Relaxed surfaces of Co3Ni (P63/mmc)

Miller indices refer to the conventional cell with roughly a = 5.0 Å, c = 4.0 Å. A slab's termination, or an adsorbate's site, needn't be the most stable one. Unless it was free, the lattice is the bulk crystal's, which may come from another functional.

A (0001) slab with NH3 added as an adsorbate (Co54H3NNi18, net moment 111.1 μB), relaxed in r2SCAN with the first 36 atoms held:
76
Lattice="0 8.5707 0 -7.4225 4.2854 0 0 0 24.0184" pbc="T T F"
Ni -4.948 2.857 5.733
Ni 0 2.857 5.733
Ni -2.474 7.142 5.733
Co -1.238 0.715 5.822
Co -2.474 2.855 5.822
Co -6.184 5 5.822
Co -3.713 5 5.822
Co -1.236 5 5.822
Co -4.948 7.141 5.822
Co 0 7.141 5.822
Co -6.187 9.286 5.822
Co -3.71 9.286 5.822
Co 0 1.42 7.739
Co -6.193 3.575 7.739
Co -3.704 3.575 7.739
Co -1.245 3.575 7.739
Co -2.474 5.705 7.739
Co -6.178 7.861 7.739
Co -3.719 7.861 7.739
Co -1.23 7.861 7.739
Co -4.948 9.991 7.739
Ni -2.474 1.428 7.771
Ni -4.948 5.714 7.771
Ni 0 5.714 7.771
Ni -4.948 2.857 9.748
Ni 0 2.857 9.748
Ni -2.474 7.142 9.748
Co -1.227 0.708 9.764
Co -2.474 2.869 9.764
Co -6.195 4.994 9.764
Co -3.701 4.994 9.764
Co -1.247 4.994 9.764
Co -4.948 7.154 9.764
Co 0 7.154 9.764
Co -6.175 9.279 9.764
Co -3.721 9.279 9.764
Co -1.247 3.577 11.75
Co -1.227 7.862 11.75
Co -4.948 9.988 11.75
Ni -2.474 1.428 11.768
Co -6.198 3.582 11.757
Co -3.699 3.582 11.757
Co -7.419 5.698 11.757
Ni -4.948 5.714 11.767
Co -2.478 5.698 11.757
Ni 0 5.714 11.768
Co -6.17 7.862 11.757
Co -3.727 7.862 11.757
Ni -0.002 2.858 13.74
Ni -2.472 7.143 13.74
Ni -4.948 11.425 13.74
Co -1.229 0.709 13.775
Co -2.474 2.866 13.775
Co -6.173 5.007 13.796
Co -3.724 5.007 13.796
Co -1.245 4.995 13.775
Co -4.948 7.128 13.796
Co 0 7.152 13.775
Co -6.177 9.281 13.775
Co -3.719 9.281 13.775
Co -0.017 1.428 15.68
Co -3.703 3.557 15.68
Co -1.237 3.571 15.69
Co -2.457 5.714 15.68
Co -6.194 7.871 15.68
Co -3.703 7.871 15.68
Co -1.237 7.857 15.69
Co -4.948 9.999 15.69
Co -6.194 12.127 15.68
Ni -2.474 1.428 15.794
Ni 0 5.714 15.793
Ni -4.948 5.714 16.005
N -4.948 5.714 18.032
H -4.909 4.766 18.391
H -5.789 6.154 18.391
H -4.147 6.222 18.391
